Relaxed point defects in Mg2Si5N8 (P21)

Each is one defect in a periodic cell, named by the atoms that it adds and removes. Nearby atoms may have rearranged, and its site needn't be the most stable one. Unless it was free, the lattice is the bulk crystal's, which may come from another functional.

N in place of one Si atom (Mg16N65Si39, charge -1), loosely relaxed in r2SCAN:
120
Lattice="-6.5922 -9.3127 -0.1521 6.5922 -9.3127 0.1521 -6.5315 0 11.0611" pbc="T T T"
N -3.408 -9.185 -0.068
Si -4.279 -7.697 -0.071
N 0.644 -17.306 0.03
N -3.168 -13.824 -0.046
N 0.626 -7.899 0.036
N 3.333 -13.827 0.105
Si 4.205 -12.336 0.121
N 3.098 -9.189 0.076
Si 2.309 -7.661 0.066
N -1.029 -15.47 0.918
N -1.144 -6.157 0.919
Mg -0.001 -10.838 0.989
Mg -0.082 -1.582 0.973
Si -2.606 -14.871 1.223
Si -2.722 -5.554 1.232
Si -0.386 -17.04 1.391
N -2.728 -11.438 1.364
Si -0.391 -7.659 1.407
N -3.866 -6.841 1.361
N 3.809 -11.462 1.536
Si -2.782 -9.706 1.47
N 2.81 -6.798 1.477
Si 3.724 -9.737 1.614
Mg 0.083 -13.82 1.725
Mg 0.089 -4.582 1.655
N -1.172 -9.176 1.766
N 5.34 -9.2 1.793
N -0.365 -2.864 2.64
N -2.564 -13.925 2.729
Si -4.506 -7.654 2.748
N -2.794 -4.557 2.661
Si -2.098 -12.219 2.758
N -0.38 -12.059 2.759
N -3.938 -9.313 2.752
N -6.211 -7.565 2.782
N 2.579 -9.216 2.891
Si 2.156 -7.529 2.875
N 0.453 -7.353 2.888
Si -2.086 -2.889 2.874
Mg -7.135 -9.519 3.549
N -5.279 -13.854 3.686
Mg 0.132 -9.242 3.793
N -5.405 -4.58 3.897
Si -3.692 -14.35 4.028
Si -6.105 -12.385 3.951
Si -3.795 -5.097 3.956
N -2.311 -1.625 3.974
N -3.775 -16.073 4.121
N -2.826 -11.501 4.137
N -3.813 -6.816 4.097
Si 0.447 -12.333 4.27
Si -4.01 -10.241 4.26
Si 2.838 -10.17 4.438
Mg -6.596 -6.307 4.456
N -5.601 -10.865 4.577
Mg 0.102 -6.214 4.609
N 1.282 -10.884 4.734
N -1.75 -3.911 4.825
N -2.754 -4.6 5.368
N -0.624 -3.669 5.428
Si -4.226 -16.957 5.542
N -3.411 -9.192 5.52
Si -4.248 -7.683 5.531
N -3.349 -18.391 5.578
N -3.119 -13.82 5.571
N -0.626 -12.516 5.601
Si -2.303 -12.299 5.571
N 0.698 -7.985 5.631
N -5.902 -7.935 5.554
Mg -7.063 -10.962 6.376
N -7.63 -6.133 6.4
Mg 0.127 -10.834 6.64
N -0.95 -6.167 6.586
Si -2.606 -14.86 6.863
Si -9.371 -9.691 6.948
Si -6.918 -7.664 6.892
N -3.723 -6.768 6.909
Si -2.502 -5.566 6.888
N -2.666 -2.032 6.95
N -3.821 -16.069 6.967
N -2.784 -11.433 6.98
Si -2.762 -9.702 7.045
Si -0.306 -7.725 7.013
Mg -6.478 -4.519 7.202
Mg -6.35 -13.963 7.35
N -1.141 -9.207 7.341
N -7.785 -9.097 7.316
Si -8.748 -12.201 8.111
N -7.021 -12.17 8.123
N -10.536 -9.253 8.236
N -0.416 -12.07 8.33
Si -4.367 -7.537 8.331
N -2.672 -4.584 8.307
Si -4.411 -16.886 8.361
N -6.111 -16.75 8.372
N -2.62 -13.911 8.354
Si -2.12 -12.218 8.358
N -3.842 -9.214 8.351
N -6.06 -7.371 8.363
Mg -6.67 -9.166 9.244
N -5.361 -13.851 9.309
N -5.361 -4.525 9.344
Mg -0.039 -9.213 9.475
Si -3.759 -14.356 9.632
Si -6.195 -12.339 9.626
N -9.338 -11.49 9.593
N -10.361 -6.777 9.591
Si -3.75 -5.027 9.635
Si -10.501 -10.234 9.711
N -3.724 -6.762 9.727
Si -6.196 -3.039 9.675
N -2.78 -11.475 9.751
Si -3.93 -10.2 9.821
Mg -6.58 -6.182 10.038
Mg -6.522 -15.538 10.074
N -5.523 -10.784 10.081
N -5.49 -1.521 10.18
N -7.166 -12.613 11.037
Si -8.845 -12.327 10.999
N -7.246 -3.346 10.996

N in place of one Si atom (Mg16N65Si39, charge -3), loosely relaxed in r2SCAN:
120
Lattice="-6.5922 -9.3127 -0.1521 6.5922 -9.3127 0.1521 -6.5315 0 11.0611" pbc="T T T"
Si -4.387 -7.678 -0.091
N 0.529 -17.288 0.031
N -0.627 -12.525 0.041
Si -2.304 -12.267 -0.04
N -1.189 -6.153 0.75
N -1.034 -15.419 0.988
Mg -0.1 -1.641 1.001
Si -2.621 -14.823 1.24
Mg 0.116 -10.734 1.179
Si -2.726 -5.555 1.16
N -2.825 -11.393 1.35
N -1.191 -9.133 1.337
Si -0.404 -7.628 1.275
N -3.92 -6.787 1.301
Si -0.419 -17.014 1.442
N 3.852 -11.402 1.444
Si -2.79 -9.648 1.361
N 2.841 -6.761 1.454
Si 3.695 -9.66 1.553
Mg 0.078 -13.807 1.805
N 5.294 -9.165 1.961
Mg 0.017 -4.945 2.142
N 2.387 -9.201 2.582
N -2.703 -4.634 2.644
Si -2.132 -2.978 2.645
N -2.698 -13.881 2.732
Si -2.205 -12.181 2.746
N -3.82 -9.187 2.72
Si -4.446 -7.542 2.75
N 0.372 -7.088 2.724
N -0.439 -2.878 2.688
N -0.501 -12.031 2.789
N -6.155 -7.567 2.774
Si 2.028 -7.537 2.774
Mg -6.92 -9.224 3.716
N -5.412 -13.827 3.799
N 0.899 -14.079 3.872
N -4.107 -2.91 3.903
Si -3.822 -14.355 4.027
Si -3.927 -4.83 4.009
N -3.918 -16.091 4.081
Si -6.214 -12.321 4.069
N -2.959 -11.502 4.116
N -3.851 -6.683 4.111
N -2.754 -2.307 4.11
Si -3.991 -10.147 4.175
Si 0.21 -12.541 4.269
Mg 2.462 -10.038 4.385
Mg -6.664 -6.372 4.438
N -5.595 -10.718 4.456
Mg 0.141 -6.461 4.648
N 1.483 -11.659 4.997
N -9.585 -8.977 5.385
N -7.15 -12.546 5.503
Si -2.482 -12.289 5.55
N -3.441 -9.146 5.484
Si -4.248 -7.614 5.5
Si -4.102 -17.01 5.551
N -3.225 -13.838 5.571
N -0.826 -12.509 5.601
N -5.924 -7.945 5.571
N -3.077 -4.54 5.568
Si -2.238 -3.038 5.6
N 0.856 -8.215 5.769
N -7.652 -6.12 6.397
Mg -6.507 -10.761 6.531
N -0.921 -6.219 6.49
Mg 0.074 -10.805 6.555
Si -2.504 -5.586 6.799
Si -2.633 -14.84 6.863
Si -9.238 -9.625 6.92
Si -6.906 -7.626 6.94
N -3.69 -6.816 6.922
N -3.819 -16.058 6.971
N -2.911 -11.409 6.962
Si -2.822 -9.667 7.01
Si -0.28 -7.782 7.006
Mg -6.423 -4.432 7.038
N -2.671 -2.059 6.96
Mg -6.423 -13.802 7.23
N -1.209 -9.208 7.353
N -7.666 -9.126 7.421
Si -8.652 -12.18 8.191
N -0.448 -12.082 8.247
N -6.964 -12.003 8.214
N -10.459 -9.243 8.161
Si -4.435 -16.895 8.331
N -2.683 -13.885 8.335
Si -2.152 -12.207 8.299
N -3.936 -9.21 8.311
Si -4.371 -7.502 8.326
N -2.497 -4.588 8.301
N -6.136 -16.792 8.385
N -6.053 -7.273 8.383
N -5.419 -13.812 9.311
N -5.257 -4.426 9.254
Mg -6.643 -9.053 9.449
Mg -0.192 -9.179 9.517
Si -3.82 -14.337 9.612
N -9.358 -11.463 9.584
Si -10.544 -10.206 9.644
N -10.446 -6.758 9.578
Si -3.667 -4.971 9.594
Si -6.201 -3.008 9.592
Si -6.168 -12.267 9.718
N -2.775 -11.44 9.688
N -3.652 -6.707 9.675
Si -3.901 -10.155 9.798
Mg -6.505 -6.02 10.044
Mg -6.582 -15.503 10.061
N -5.543 -1.468 10.079
N -5.451 -10.74 10.198
N -10.089 -9.171 10.943
N -7.251 -3.326 10.903
N -9.64 -13.79 10.988
N -3.251 -9.096 11.006
N -5.796 -7.802 11.045
N -3.236 -13.778 11.135
Si -2.312 -12.319 11.09
Si -4.126 -7.593 11.084

N in place of one Si atom (Mg16N65Si39, charge -5), loosely relaxed in r2SCAN:
120
Lattice="-6.5922 -9.3127 -0.1521 6.5922 -9.3127 0.1521 -6.5315 0 11.0611" pbc="T T T"
Si -4.26 -7.651 -0.054
N -3.149 -13.831 -0.029
N -0.66 -12.575 0.028
Si -2.339 -12.306 -0.038
N -3.42 -9.149 -0.04
N -3.228 -4.485 0.024
Si 4.275 -12.334 0.136
N 3.161 -9.19 0.092
Si 2.358 -7.656 0.117
N 0.705 -7.826 0.207
N -0.998 -15.492 0.836
Mg -0.021 -10.705 0.922
N -1.129 -6.09 1.028
Mg -0.051 -1.618 1.035
Si -2.535 -14.867 1.214
Si -0.347 -17.034 1.364
N -2.772 -11.398 1.374
N -3.831 -6.809 1.381
Si -2.705 -5.494 1.376
N 3.845 -11.442 1.546
Si -2.797 -9.658 1.494
Si -0.376 -7.589 1.486
N 2.908 -6.808 1.529
Si 3.788 -9.712 1.632
Mg 0.271 -4.568 1.627
Mg 0 -13.772 1.8
N 5.408 -9.204 1.835
N -1.204 -9.093 1.801
N -2.284 -13.934 2.717
Si -2.073 -12.15 2.747
N -0.401 -11.821 2.713
N -6.181 -7.503 2.74
N -0.425 -2.964 2.655
N -3.942 -9.275 2.776
Si -4.475 -7.598 2.773
N 2.657 -9.188 2.905
Si 2.172 -7.501 2.911
N -2.808 -4.525 2.883
Si -2.104 -2.889 2.872
N 0.469 -7.336 2.978
N -4.896 -13.619 3.18
N 1.02 -13.861 3.657
Mg -6.834 -9.292 3.712
Mg 0.072 -9.257 3.789
Si -3.578 -14.308 3.944
Si -6.013 -12.553 3.889
N -3.764 -16.024 4.143
N -2.8 -11.483 4.146
N -3.854 -6.778 4.126
Si -4.014 -5.002 4.136
N -2.364 -1.726 4.071
Si 0.436 -12.284 4.152
Si -4.042 -10.272 4.263
N -5.625 -10.916 4.417
Si 2.815 -10.155 4.434
Mg -6.595 -6.23 4.417
N 1.268 -10.852 4.677
Mg -0.151 -6.218 4.726
N -0.097 -4.263 5.288
N -3.035 -13.832 5.528
N -0.568 -12.501 5.524
N -3.456 -9.229 5.545
N -5.951 -7.959 5.451
N -3.454 -18.378 5.577
Si -4.278 -16.903 5.553
Si -2.243 -12.305 5.551
Si -4.265 -7.664 5.575
Mg -7.921 -11.325 5.692
N 0.659 -7.957 5.676
N -4.044 -4.619 5.774
N -1.449 -3.953 5.932
N -7.554 -6.1 6.438
N -1.247 -6.344 6.539
Mg 0.184 -10.857 6.612
Si -2.592 -5.232 6.637
Si -6.937 -7.702 6.838
Si -2.548 -14.844 6.875
Mg -5.934 -4.478 6.912
N -3.78 -16.056 6.978
N -2.709 -11.471 6.978
Si -9.487 -9.626 6.978
Si -0.418 -7.705 7.019
N -3.769 -6.876 6.983
Si -2.745 -9.735 7.053
N -7.87 -9.129 7.072
N -2.97 -1.964 7.118
Mg -6.578 -13.833 7.187
N -1.11 -9.271 7.383
Si -8.785 -12.166 8.135
N -7.049 -11.972 8.221
Si -2.025 -12.26 8.348
N -0.315 -12.169 8.273
N -10.576 -9.149 8.305
Si -4.371 -7.63 8.337
Si -4.452 -16.794 8.373
N -6.154 -16.684 8.354
N -2.637 -13.904 8.377
N -3.843 -9.328 8.374
N -6.094 -7.676 8.369
N -2.632 -4.555 8.35
Mg -6.496 -9.841 8.483
N -5.382 -13.822 9.358
Mg 0.024 -9.209 9.427
N -5.329 -4.6 9.412
N -9.355 -11.449 9.647
N -10.387 -6.714 9.614
Si -3.699 -5.07 9.622
Si -3.764 -14.301 9.679
Si -6.21 -12.34 9.685
Si -10.506 -10.198 9.738
N -3.735 -6.812 9.741
Si -6.148 -3.091 9.657
N -2.678 -11.485 9.754
Si -3.867 -10.239 9.861
Mg -6.529 -15.514 10.04
Mg -6.511 -6.366 9.971
N -5.438 -10.837 10.136
N -5.485 -1.53 10.168
N -7.189 -3.335 11
N -5.857 -17.305 11.069

N in place of one Si atom (Mg16N65Si39, charge -2, atomic moments summing to 0.7 μB), loosely relaxed in r2SCAN:
120
Lattice="-6.5922 -9.3127 -0.1521 6.5922 -9.3127 0.1521 -6.5315 0 11.0611" pbc="T T T"
Si -4.378 -7.675 -0.092
N 0.539 -17.286 0.035
N -0.642 -12.538 0.019
N 3.297 -13.78 0.081
N -1.181 -6.154 0.759
N -1.048 -15.431 0.971
Mg -0.059 -1.622 1.01
Mg 0.091 -10.743 1.145
Si -2.633 -14.825 1.225
Si -2.719 -5.561 1.158
N -2.834 -11.398 1.335
Si -0.408 -7.639 1.287
N -3.913 -6.79 1.304
Si -0.419 -17.018 1.438
Si -2.793 -9.653 1.358
N -1.195 -9.142 1.362
N 2.823 -6.754 1.446
N 3.811 -11.415 1.469
Si 3.699 -9.66 1.551
Mg 0.074 -13.824 1.741
N 5.307 -9.182 1.949
Mg 0.042 -4.952 2.146
N 2.405 -9.182 2.581
Si -2.107 -2.987 2.637
N -2.712 -13.885 2.717
Si -2.218 -12.193 2.722
N -0.51 -12.072 2.749
N -3.836 -9.204 2.714
Si -4.451 -7.56 2.738
N 0.37 -7.088 2.73
N -2.702 -4.637 2.65
N -0.425 -2.874 2.693
N -6.159 -7.554 2.772
Si 2.027 -7.525 2.774
Mg -6.872 -9.214 3.735
N -5.406 -13.827 3.824
N 0.939 -14.085 3.86
Si -3.812 -14.349 4.03
Si -3.901 -4.913 3.996
N -4.065 -2.912 3.981
N -3.923 -16.084 4.088
Si -6.203 -12.321 4.075
N -2.911 -11.495 4.113
N -3.84 -6.717 4.105
N -2.764 -2.29 4.102
Si 0.196 -12.578 4.213
Si -3.972 -10.16 4.176
Mg 2.548 -9.917 4.399
Mg -6.671 -6.366 4.443
N -5.571 -10.733 4.466
N 1.512 -11.565 4.726
Mg 0.137 -6.465 4.65
N -9.549 -8.918 5.42
N -7.157 -12.535 5.497
Si -2.421 -12.282 5.545
N -3.439 -9.153 5.486
Si -4.254 -7.632 5.5
N -3.084 -4.539 5.548
Si -4.107 -16.982 5.572
N -3.162 -13.827 5.554
N -0.74 -12.471 5.605
N -5.931 -7.958 5.56
Si -2.23 -3.036 5.603
N 0.859 -8.227 5.788
N -7.66 -6.136 6.402
Mg -6.479 -10.767 6.539
N -0.93 -6.215 6.489
Mg -0.033 -10.768 6.644
Si -2.517 -5.591 6.795
Si -2.63 -14.833 6.865
Si -9.229 -9.615 6.935
Si -6.911 -7.642 6.935
N -3.707 -6.816 6.914
N -2.709 -2.057 6.945
N -3.854 -16.013 6.976
N -2.872 -11.407 6.955
Si -2.834 -9.663 7.017
Si -0.287 -7.773 7.018
Mg -6.419 -13.822 7.237
Mg -6.44 -4.54 7.222
N -1.233 -9.18 7.38
N -7.647 -9.149 7.435
Si -8.673 -12.187 8.178
N -6.983 -12.024 8.195
N -10.454 -9.227 8.161
Si -4.442 -16.88 8.335
N -2.669 -13.885 8.341
Si -2.158 -12.206 8.314
N -0.455 -12.082 8.271
N -3.96 -9.217 8.307
Si -4.382 -7.505 8.323
N -2.533 -4.588 8.285
N -6.142 -16.782 8.393
N -6.063 -7.257 8.374
N -5.412 -13.806 9.303
N -5.289 -4.436 9.259
Mg -6.654 -9.055 9.444
Si -3.816 -14.334 9.617
N -9.368 -11.46 9.569
Si -10.543 -10.196 9.64
Mg -0.197 -9.157 9.55
N -10.442 -6.752 9.58
Si -3.688 -4.979 9.588
Si -6.208 -2.995 9.617
Si -6.183 -12.273 9.7
N -2.798 -11.446 9.695
N -3.67 -6.713 9.674
Si -3.919 -10.158 9.8
Mg -6.579 -15.501 10.06
Mg -6.509 -6.049 10.067
N -5.539 -1.459 10.084
N -5.474 -10.742 10.184
N -10.076 -9.165 10.937
N -7.26 -3.292 10.93
N -9.657 -13.791 10.975
Si -8.85 -12.272 11.002
N -3.258 -9.103 11.005
N -5.808 -7.822 11.047
Si -2.325 -12.311 11.103
Si -4.138 -7.602 11.084

N in place of one Si atom (Mg16N65Si39, charge -4, atomic moments summing to 0.7 μB), loosely relaxed in r2SCAN:
120
Lattice="-6.5922 -9.3127 -0.1521 6.5922 -9.3127 0.1521 -6.5315 0 11.0611" pbc="T T T"
Si -4.259 -7.649 -0.053
N -3.157 -13.833 -0.021
N -0.663 -12.575 0.014
Si -2.343 -12.308 -0.028
N -3.426 -9.15 -0.034
Si 4.269 -12.334 0.132
N 3.147 -9.197 0.091
Si 2.352 -7.66 0.118
N 3.355 -13.796 0.174
N 0.699 -7.832 0.196
N -0.994 -15.483 0.851
Mg -0.022 -10.706 0.907
N -1.123 -6.093 1.02
Mg -0.057 -1.604 1.006
Si -2.538 -14.869 1.223
Si -0.348 -17.031 1.364
N -2.774 -11.402 1.382
N -3.829 -6.807 1.383
Si -2.698 -5.496 1.365
N 3.846 -11.441 1.545
Si -2.797 -9.662 1.497
Si -0.375 -7.595 1.481
N 2.91 -6.817 1.529
Si 3.785 -9.711 1.627
Mg 0.26 -4.563 1.609
Mg 0.022 -13.769 1.797
N 5.405 -9.201 1.831
N -1.202 -9.101 1.8
N -0.414 -2.941 2.638
N -2.307 -13.932 2.727
N -0.396 -11.835 2.711
N -6.177 -7.504 2.738
Si -2.072 -12.154 2.752
N -3.943 -9.278 2.78
Si -4.473 -7.6 2.772
N 2.663 -9.199 2.91
Si 2.179 -7.513 2.912
N -2.782 -4.525 2.877
Si -2.097 -2.877 2.863
N 0.475 -7.349 2.972
N -4.945 -13.66 3.225
N 1.04 -13.866 3.675
Mg -6.836 -9.296 3.676
Mg 0.076 -9.275 3.764
Si -6.007 -12.509 3.862
Si -3.584 -14.316 3.953
N -3.759 -16.033 4.144
N -2.802 -11.484 4.15
N -3.843 -6.779 4.124
Si -3.984 -5.007 4.121
N -2.347 -1.741 4.094
Si 0.441 -12.291 4.154
Si -4.031 -10.262 4.27
N -5.62 -10.908 4.443
Si 2.823 -10.168 4.44
Mg -6.605 -6.235 4.406
N 1.271 -10.859 4.68
Mg -0.117 -6.223 4.696
N -0.171 -4.224 5.273
N -5.942 -7.956 5.449
N -3.051 -13.83 5.536
N -0.569 -12.512 5.523
N -3.447 -9.219 5.55
N -3.465 -18.386 5.583
Si -4.274 -16.906 5.554
Si -2.244 -12.307 5.553
Si -4.262 -7.663 5.566
Mg -7.854 -11.206 5.746
N 0.657 -7.936 5.675
N -3.938 -4.598 5.752
N -1.367 -3.884 5.916
N -7.553 -6.103 6.431
N -1.233 -6.311 6.545
Mg 0.179 -10.855 6.61
Si -2.654 -5.327 6.712
Si -6.937 -7.706 6.828
Si -2.546 -14.843 6.877
Mg -5.943 -4.468 6.921
N -3.776 -16.056 6.977
N -2.706 -11.465 6.977
Si -9.502 -9.628 6.983
N -7.866 -9.15 7.049
Si -0.414 -7.701 7.016
N -3.775 -6.862 6.988
Si -2.742 -9.733 7.056
N -2.97 -1.971 7.119
Mg -6.586 -13.96 7.288
N -1.11 -9.259 7.383
Si -8.815 -12.158 8.159
N -7.074 -12.014 8.186
N -6.156 -16.654 8.347
Si -2.028 -12.261 8.347
N -0.319 -12.164 8.268
N -10.584 -9.146 8.309
Si -4.379 -7.632 8.347
Si -4.451 -16.787 8.374
N -2.636 -13.905 8.378
N -3.839 -9.318 8.371
N -6.098 -7.678 8.36
N -2.629 -4.563 8.358
Mg -6.501 -9.833 8.487
N -5.388 -13.828 9.337
Mg 0.02 -9.196 9.424
N -5.33 -4.596 9.396
N -10.387 -6.713 9.614
Si -3.708 -5.071 9.638
Si -6.153 -3.087 9.65
Si -3.766 -14.3 9.675
Si -6.221 -12.346 9.664
N -9.365 -11.448 9.658
Si -10.516 -10.192 9.747
N -3.739 -6.811 9.744
N -2.686 -11.485 9.751
Si -3.876 -10.241 9.853
Mg -6.53 -6.367 9.968
Mg -6.522 -15.517 10.065
N -5.455 -10.838 10.101
N -5.494 -1.525 10.163
N -7.194 -3.339 10.992
N -5.858 -17.301 11.066

Mg in place of one N atom (Mg17N63Si40, charge +1), relaxed in r2SCAN:
120
Lattice="-6.5922 -9.3127 -0.1521 6.5922 -9.3127 0.1521 -6.5315 0 11.0611" pbc="T T T"
Si -2.458 -12.325 -0.052
Si -4.245 -7.67 -0.068
N -3.328 -13.823 -0.016
N -3.052 -4.527 -0.043
N -0.517 -3.332 0.002
N 0.674 -17.243 0.061
N 0.613 -8.027 0.053
Si 2.288 -7.728 0.081
N -1.207 -15.541 0.816
N -0.973 -6.152 1.029
Mg 0.097 -1.536 1.014
Mg -0.044 -10.964 1.076
Si -2.742 -14.91 1.212
Si -2.556 -5.615 1.273
Si -0.406 -16.988 1.37
N -2.827 -11.44 1.396
N -3.718 -6.861 1.36
Mg -0.138 -13.86 1.475
Mg 2.26 -12.856 1.496
N 3.883 -11.484 1.491
Si -2.827 -9.693 1.478
Si -0.351 -7.747 1.457
N 2.71 -6.857 1.499
Si 3.837 -9.717 1.588
N -1.214 -9.224 1.815
Mg 0.28 -4.55 1.77
N 5.449 -9.223 1.888
N -2.718 -13.961 2.706
Si -4.498 -7.507 2.739
N -6.21 -7.342 2.734
N -2.783 -4.546 2.708
N -0.374 -2.802 2.736
Si -2.188 -12.284 2.765
N -0.488 -12.269 2.802
N -3.983 -9.222 2.776
Si -2.05 -2.925 2.774
N 2.737 -9.3 2.899
Si 2.165 -7.636 2.915
N 0.471 -7.516 2.956
Mg -6.636 -9.247 3.653
N -5.381 -13.883 3.76
Mg -0.142 -9.224 3.918
Si -3.776 -14.402 4.045
N -3.765 -16.134 4.131
Si -6.177 -12.375 4.113
N -4.003 -6.636 4.149
Si -3.93 -4.878 4.09
N -2.753 -2.184 4.143
Si 0.464 -12.399 4.239
N -2.759 -11.475 4.16
Si -3.933 -10.212 4.266
Si 2.678 -10.231 4.394
Mg -6.767 -6.379 4.51
N -5.493 -10.838 4.579
Mg 0.04 -6.243 4.619
N 1.084 -10.821 4.686
Si -4.229 -17.014 5.546
N -7.22 -12.63 5.455
Si -2.249 -12.367 5.546
N -3.362 -9.127 5.505
N -5.956 -8.045 5.511
Si -4.295 -7.657 5.536
N -3.113 -13.858 5.555
N -0.557 -12.733 5.594
N -3.168 -4.505 5.6
Si -2.295 -3.022 5.586
N 3.226 -9.195 5.679
N 0.693 -7.99 5.674
N -7.622 -6.202 6.426
Mg -6.569 -10.857 6.509
N -1.042 -6.174 6.522
Mg 0.056 -10.88 6.654
Si -2.6 -14.892 6.86
N -2.688 -11.434 6.933
Si -9.365 -9.716 6.922
Si -6.943 -7.746 6.908
Si -2.614 -5.581 6.855
N -3.765 -16.14 6.952
Si -2.737 -9.694 7.042
Si -0.326 -7.69 7.027
N -3.798 -6.825 6.957
N -2.773 -2.135 6.978
Mg -6.472 -13.862 7.227
Mg -6.405 -4.582 7.244
N -7.771 -9.218 7.275
N -1.139 -9.187 7.38
Si -8.725 -12.254 8.211
N -7.025 -12.097 8.187
N -10.494 -9.25 8.199
N -2.626 -13.916 8.333
Si -2.083 -12.243 8.325
N -0.39 -12.103 8.319
N -3.864 -9.296 8.35
Si -4.4 -16.879 8.357
N -6.1 -16.719 8.372
Si -4.401 -7.617 8.356
N -6.097 -7.481 8.382
N -2.613 -4.643 8.36
N -5.352 -4.551 9.251
N -5.34 -13.83 9.363
Mg -6.682 -9.229 9.36
Mg -0.085 -9.18 9.458
Si -3.732 -14.349 9.642
N -9.433 -11.502 9.575
N -10.325 -6.77 9.586
Si -3.769 -5.075 9.626
Si -6.12 -3.033 9.637
Si -6.21 -12.357 9.686
N -2.686 -11.494 9.749
Si -10.521 -10.197 9.68
N -3.791 -6.809 9.748
Si -3.893 -10.258 9.843
Mg -6.528 -15.513 10.05
Mg -6.505 -6.238 10.069
N -5.505 -1.463 10.127
N -5.47 -10.848 10.156
N -7.335 -12.597 10.971
N -9.945 -9.184 10.98
Si -2.091 -12.347 11.115
N -3.349 -9.209 11.129

Mg in place of one N atom (Mg17N63Si40, charge +3), loosely relaxed in r2SCAN:
120
Lattice="-6.5922 -9.3127 -0.1521 6.5922 -9.3127 0.1521 -6.5315 0 11.0611" pbc="T T T"
N -3.426 -9.151 -0.072
Si -4.276 -7.643 -0.067
N -3.227 -13.778 -0.036
N -3.19 -4.492 -0.045
N 0.645 -17.246 0.061
N 0.644 -7.944 0.05
Si 2.329 -7.666 0.056
N -1.093 -15.43 0.824
Mg -0.056 -1.531 0.893
Mg 0.023 -10.808 0.978
N -1.059 -6.119 0.979
Si -2.655 -14.836 1.209
Mg 0.128 -13.8 1.284
Si -2.639 -5.524 1.253
Si -0.4 -16.925 1.382
N -2.672 -11.404 1.388
Si -0.361 -7.66 1.435
N -3.848 -6.759 1.365
N 3.896 -11.392 1.477
Si -2.793 -9.665 1.459
N 2.812 -6.817 1.483
Si 3.813 -9.671 1.567
Mg 0.175 -4.479 1.732
N -1.184 -18.438 1.79
N -1.197 -9.148 1.815
N -2.623 -13.903 2.715
Si -1.963 -12.264 2.714
N -0.202 -12.309 2.655
N -2.656 -4.522 2.727
Si -2.074 -2.846 2.732
N -0.352 -2.643 2.744
N -3.99 -9.206 2.772
Si -4.53 -7.47 2.762
N -6.268 -7.323 2.812
N 2.718 -9.24 2.898
Si 2.158 -7.571 2.868
N 0.478 -7.425 2.932
Mg -6.273 -9.597 3.281
N -5.375 -13.891 3.691
Mg -0.171 -9.175 3.895
Si -3.748 -14.329 3.995
N -3.686 -16.109 4.112
Si -6.113 -12.367 4.085
N -2.452 -11.393 4.119
Si -3.773 -4.833 4.062
N -2.747 -2.127 4.134
Si 0.623 -12.399 4.198
N -4.018 -6.581 4.156
Si -3.757 -10.225 4.262
Si 2.678 -10.192 4.38
Mg -1.789 -17.068 4.505
N -5.269 -10.935 4.586
Mg -0.039 -6.176 4.583
Mg -6.364 -5.948 4.581
N 1.099 -10.791 4.727
N -7.176 -12.571 5.415
N -3.27 -18.391 5.482
Si -4.307 -16.956 5.546
N -3.107 -13.799 5.517
N -0.425 -12.981 5.465
Si -2.102 -12.396 5.491
N -3.247 -9.09 5.475
N -5.892 -8.068 5.51
Si -4.241 -7.658 5.529
N 0.654 -7.978 5.63
N -3.116 -4.452 5.596
Si -2.25 -2.961 5.564
N -7.765 -6.377 6.158
Mg -6.454 -10.815 6.468
N -1.02 -6.135 6.52
Mg 0.11 -10.835 6.693
Si -2.636 -14.878 6.8
N -3.859 -16.067 6.933
N -2.542 -11.428 6.863
Si -9.324 -9.683 6.936
Si -6.907 -7.748 6.859
N -3.779 -6.773 6.927
Si -2.588 -5.534 6.853
Si -2.681 -9.682 7.026
Si -0.334 -7.662 7.025
N -2.763 -2.087 6.955
Mg -6.425 -13.828 7.206
N -7.721 -9.21 7.262
N -1.104 -9.169 7.41
Mg -6.32 -4.632 7.366
N -6.994 -12.058 8.132
Si -8.695 -12.205 8.186
N -10.48 -9.223 8.178
N -2.567 -13.942 8.298
Si -2.044 -12.246 8.3
N -0.347 -12.128 8.287
N -3.871 -9.26 8.289
Si -4.389 -7.556 8.324
N -6.106 -7.338 8.329
N -2.598 -4.589 8.346
Si -4.41 -16.857 8.355
N -6.103 -16.714 8.364
N -5.336 -13.81 9.324
Mg -6.666 -9.155 9.319
N -5.331 -4.528 9.33
Mg -0.1 -9.162 9.446
Si -3.729 -14.34 9.622
Si -6.164 -12.295 9.614
N -9.362 -11.444 9.573
N -10.339 -6.76 9.581
Si -3.728 -5.03 9.633
N -2.718 -11.483 9.686
Si -10.51 -10.18 9.68
N -3.745 -6.77 9.714
Si -6.142 -3.026 9.654
Si -3.878 -10.208 9.797
Mg -6.579 -15.518 9.971
N -5.461 -10.774 10.114
Mg -6.546 -6.17 10.096
N -5.504 -1.457 10.114
N -7.215 -12.545 10.953
Si -8.888 -12.284 10.989
N -7.172 -3.316 11.014
Si -2.254 -12.323 11.126
N -3.327 -9.16 11.091
